Relaxed structures: Fm-3m NaCl(100) on P-3m1 Pr2O3(0001)

5 cells of NaCl(100) on 6 of Pr2O3(0001), with [011] along [11-20]; the film is strained by +2.8% and −1.1% in the plane and −0.1% along its normal. The learned potential PET-MAD placed the film on the substrate, for up to three pairs of terminations. DFT then relaxed up to 6 Å on each side of the interface, with the rest of the substrate held and the rest of the film rigid, and the same atoms of each slab alone.

The interface (35 Cl, 35 Na, 54 O and 36 Pr atoms), relaxed in r2SCAN+rVV10:
160
Lattice="3.8818 0 0 0 20.1704 0 0 0 50.4" pbc="T T F"
O 3.881 2.239 7.271
O 1.94 5.6 7.271
O 3.881 8.962 7.271
O 1.94 12.324 7.271
O 3.881 15.686 7.271
O 1.94 19.047 7.271
Pr 1.939 1.116 7.928
Pr 3.88 4.478 7.928
Pr 1.939 7.84 7.928
Pr 3.88 11.202 7.928
Pr 1.939 14.563 7.928
Pr 3.88 17.925 7.928
O 0.003 0.006 9.481
O 1.944 3.368 9.481
O 0.003 6.73 9.481
O 1.944 10.091 9.481
O 0.003 13.453 9.481
O 1.944 16.815 9.481
Pr 3.88 2.24 10.995
Pr 1.939 5.601 10.995
Pr 3.88 8.963 10.995
Pr 1.939 12.325 10.995
Pr 3.88 15.686 10.995
Pr 1.939 19.048 10.995
O 1.943 1.121 11.678
O 0.002 4.483 11.678
O 1.943 7.845 11.678
O 0.002 11.207 11.678
O 1.943 14.568 11.678
O 0.002 17.93 11.678
O 0 2.241 13.469
O 1.941 5.603 13.469
O 0 8.965 13.469
O 1.941 12.326 13.469
O 0 15.688 13.469
O 1.941 19.05 13.469
Pr 1.941 1.121 14.119
Pr 0 4.482 14.119
Pr 1.941 7.844 14.119
Pr 0 11.206 14.119
Pr 1.941 14.568 14.119
Pr 0 17.929 14.119
O 0 0 15.606
O 1.941 3.362 15.606
O 0 6.723 15.606
O 1.941 10.085 15.606
O 0 13.447 15.606
O 1.941 16.809 15.606
Pr 0 2.241 17.093
Pr 1.941 5.603 17.093
Pr 0 8.965 17.093
Pr 1.941 12.326 17.093
Pr 0 15.688 17.093
Pr 1.941 19.05 17.093
O 1.941 1.121 17.742
O 0 4.482 17.742
O 1.941 7.844 17.742
O 0 11.206 17.742
O 1.941 14.568 17.742
O 0 17.929 17.742
O 0.02 15.638 19.433
O 3.869 2.324 19.458
O 1.933 5.624 19.534
O 3.879 8.96 19.531
O 1.94 12.252 19.521
O 1.949 19.065 19.767
Pr 1.964 14.529 20.108
Pr 1.929 1.235 20.171
Pr 3.879 4.515 20.203
Pr 1.934 7.847 20.208
Pr 0.003 11.177 20.184
Pr 0.005 17.797 20.216
O 1.958 16.464 21.488
O 0.062 0.449 21.722
O 1.768 3.42 21.744
O 0.103 6.779 21.74
O 0.07 13.497 21.701
O 1.838 10.102 21.757
O 3.872 18 22.801
Pr 1.944 19.198 22.91
Pr 0.108 15.69 23.029
Pr 1.797 12.443 23.238
Pr 0.151 2.219 23.349
Pr 1.692 5.627 23.326
Pr 0.127 9.048 23.322
O 3.726 11.323 23.917
O 2.062 14.672 23.922
O 2.099 1.022 24.02
O 3.624 4.469 23.966
O 2.073 7.872 23.977
Cl 1.472 17.853 25.67
Na 2.512 0.179 26.23
Na 2.504 15.31 26.197
Na 2.805 4.003 26.373
Na 2.697 7.732 26.366
Cl 0.775 9.596 26.445
Na 2.804 11.485 26.429
Cl 0.597 2.016 26.505
Cl 0.896 5.852 26.478
Cl 0.695 13.441 26.491
Cl 2.725 15.808 29.026
Na 0.793 17.822 29.04
Cl 2.713 19.838 29.044
Na 0.76 1.76 29.204
Cl 2.706 3.752 29.217
Na 0.788 5.751 29.219
Cl 2.735 7.732 29.21
Na 0.783 9.701 29.215
Cl 2.71 11.704 29.22
Na 0.771 13.711 29.185
Cl 0.779 1.681 31.949
Na 2.72 3.698 31.949
Cl 0.779 5.715 31.949
Na 2.72 7.732 31.949
Cl 0.779 9.749 31.949
Na 2.72 11.766 31.949
Cl 0.779 13.783 31.949
Na 2.72 15.8 31.949
Cl 0.779 17.817 31.949
Na 2.72 19.834 31.949
Na 0.779 1.681 34.722
Cl 2.72 3.698 34.722
Na 0.779 5.715 34.722
Cl 2.72 7.732 34.722
Na 0.779 9.749 34.722
Cl 2.72 11.766 34.722
Na 0.779 13.783 34.722
Cl 2.72 15.8 34.722
Na 0.779 17.817 34.722
Cl 2.72 19.834 34.722
Cl 0.779 1.681 37.495
Na 2.72 3.698 37.495
Cl 0.779 5.715 37.495
Na 2.72 7.732 37.495
Cl 0.779 9.749 37.495
Na 2.72 11.766 37.495
Cl 0.779 13.783 37.495
Na 2.72 15.8 37.495
Cl 0.779 17.817 37.495
Na 2.72 19.834 37.495
Na 0.79 1.685 40.285
Cl 2.722 3.696 40.255
Na 0.79 5.719 40.285
Cl 2.722 7.73 40.255
Na 0.79 9.753 40.285
Cl 2.722 11.764 40.255
Na 0.79 13.787 40.285
Cl 2.722 15.798 40.255
Na 0.79 17.821 40.285
Cl 2.722 19.832 40.255
Na 2.724 3.696 42.986
Na 2.724 7.73 42.986
Na 2.724 11.764 42.986
Na 2.724 15.798 42.986
Na 2.724 19.832 42.986
Cl 0.782 1.677 43.09
Cl 0.782 5.711 43.09
Cl 0.782 9.745 43.09
Cl 0.782 13.779 43.09
Cl 0.782 17.813 43.09

The strained slab of Fm-3m NaCl(100) alone (35 Cl and 35 Na atoms), relaxed in r2SCAN+rVV10:
70
Lattice="3.8818 0 0 0 20.1704 0 0 0 30.24" pbc="T T F"
Cl 0.794 1.675 6.756
Cl 0.788 5.714 6.755
Cl 0.788 9.739 6.754
Cl 0.788 13.775 6.756
Cl 0.792 17.808 6.758
Na 2.737 3.692 6.86
Na 2.724 7.723 6.855
Na 2.733 11.756 6.86
Na 2.733 15.793 6.86
Na 2.737 19.823 6.863
Na 0.794 1.679 9.55
Na 0.79 9.744 9.548
Na 0.788 13.777 9.549
Cl 2.732 3.695 9.586
Na 0.789 5.711 9.553
Cl 2.728 7.728 9.586
Cl 2.731 11.761 9.584
Cl 2.73 15.796 9.588
Na 0.793 17.811 9.553
Cl 2.733 19.83 9.586
Cl 0.788 1.679 12.345
Na 2.729 3.696 12.345
Cl 0.788 5.713 12.345
Na 2.729 7.73 12.345
Cl 0.788 9.747 12.345
Na 2.729 11.764 12.345
Cl 0.788 13.781 12.345
Na 2.729 15.798 12.345
Cl 0.788 17.815 12.345
Na 2.729 19.832 12.345
Na 0.788 1.679 15.118
Cl 2.729 3.696 15.118
Na 0.788 5.713 15.118
Cl 2.729 7.73 15.118
Na 0.788 9.747 15.118
Cl 2.729 11.764 15.118
Na 0.788 13.781 15.118
Cl 2.729 15.798 15.118
Na 0.788 17.815 15.118
Cl 2.729 19.832 15.118
Cl 0.788 1.679 17.891
Na 2.729 3.696 17.891
Cl 0.788 5.713 17.891
Na 2.729 7.73 17.891
Cl 0.788 9.747 17.891
Na 2.729 11.764 17.891
Cl 0.788 13.781 17.891
Na 2.729 15.798 17.891
Cl 0.788 17.815 17.891
Na 2.729 19.832 17.891
Na 0.8 1.683 20.681
Cl 2.731 3.694 20.651
Na 0.8 5.717 20.681
Cl 2.731 7.728 20.651
Na 0.8 9.751 20.681
Cl 2.731 11.762 20.651
Na 0.8 13.785 20.681
Cl 2.731 15.796 20.651
Na 0.8 17.819 20.681
Cl 2.731 19.83 20.651
Na 2.733 3.693 23.382
Na 2.733 7.728 23.382
Na 2.733 11.762 23.382
Na 2.733 15.796 23.382
Na 2.733 19.83 23.382
Cl 0.791 1.675 23.486
Cl 0.791 5.709 23.486
Cl 0.791 9.743 23.486
Cl 0.791 13.777 23.486
Cl 0.791 17.811 23.486
